Relaxed point defects in K3Sc3PoSe5 (P-62m)

Each is one defect in a periodic cell, named by the atoms that it adds and removes. Nearby atoms may have rearranged, and its site needn't be the most stable one. Unless it was free, the lattice is the bulk crystal's, which may come from another functional.

One Se vacancy (K18Po6Sc18Se29, net moment 0.8 μB), relaxed in r2SCAN:
71
Lattice="-10.5291 -6.079 0 10.5291 -6.079 0 0 0 15.4075" pbc="T T T"
Po -0.001 -12.074 2.136
Po -3.437 -6.12 2.136
Po 3.437 -6.121 2.136
Se 3.518 -10.122 2.469
Se -0.012 -4.05 2.469
Se 7.023 -4.064 2.469
Se -3.51 -2.026 2.462
Se 3.51 -2.026 2.457
Sc 5.899 -6.089 3.933
Sc -4.696 -4.005 3.933
Sc -1.203 -2.064 3.933
Sc -4.729 -8.181 3.951
Sc -8.099 -6.084 3.951
Sc 2.299 -3.972 3.951
Sc -1.305 -10.2 4.063
Sc 2.466 -8.188 4.063
Sc -1.162 -5.928 4.063
Se 1.128 -10.127 5.357
Se -2.315 -8.072 5.357
Se 4.713 -8.097 5.45
Se -5.804 -6.081 5.4
Se 1.186 -6.117 5.357
Se 8.18 -6.112 5.45
Se 4.655 -4.091 5.4
Se -2.364 -4.028 5.45
Se 1.149 -1.986 5.4
K 0.008 -12.15 7.711
K -3.523 -10.112 7.716
K 0 -8.105 7.71
K -3.507 -6.089 7.711
K 3.499 -6.076 7.711
K -7.03 -4.074 7.716
K 0.023 -4.051 7.716
K 3.51 -2.026 7.701
K -3.51 -2.026 7.765
Se 1.151 -10.158 10.001
Se -2.354 -8.076 10.001
Se 4.657 -8.082 9.999
Se -5.815 -6.083 9.997
Se 1.202 -6.082 10.001
Se 8.221 -6.071 9.999
Se -2.349 -4.084 9.999
Se 4.659 -4.081 9.997
Se 1.156 -1.994 9.997
Sc -1.212 -10.066 11.448
Sc -4.721 -8.174 11.45
Sc 2.304 -8.175 11.448
Sc -8.109 -6.081 11.45
Sc -1.092 -6.075 11.448
Sc 5.92 -6.08 11.447
Sc -4.714 -3.991 11.447
Sc 2.302 -3.982 11.45
Sc -1.206 -2.087 11.447
Se 0 -8.105 12.943
Se -7.011 -4.057 12.928
Se 7.011 -4.058 12.928
Se 0 -4.043 12.928
Se -3.51 -2.026 12.921
Se 3.51 -2.026 12.934
Po 0.001 -12.148 13.263
Po -3.502 -6.085 13.263
Po 3.501 -6.083 13.263
K 1.409 -9.777 15.369
K -2.152 -8.489 15.369
K 4.884 -8.434 15.387
K -6.201 -6.083 15.404
K 7.802 -6.091 15.387
K 0.744 -6.05 15.369
K -2.157 -3.711 15.387
K 4.852 -3.746 15.404
K 1.35 -2.329 15.404
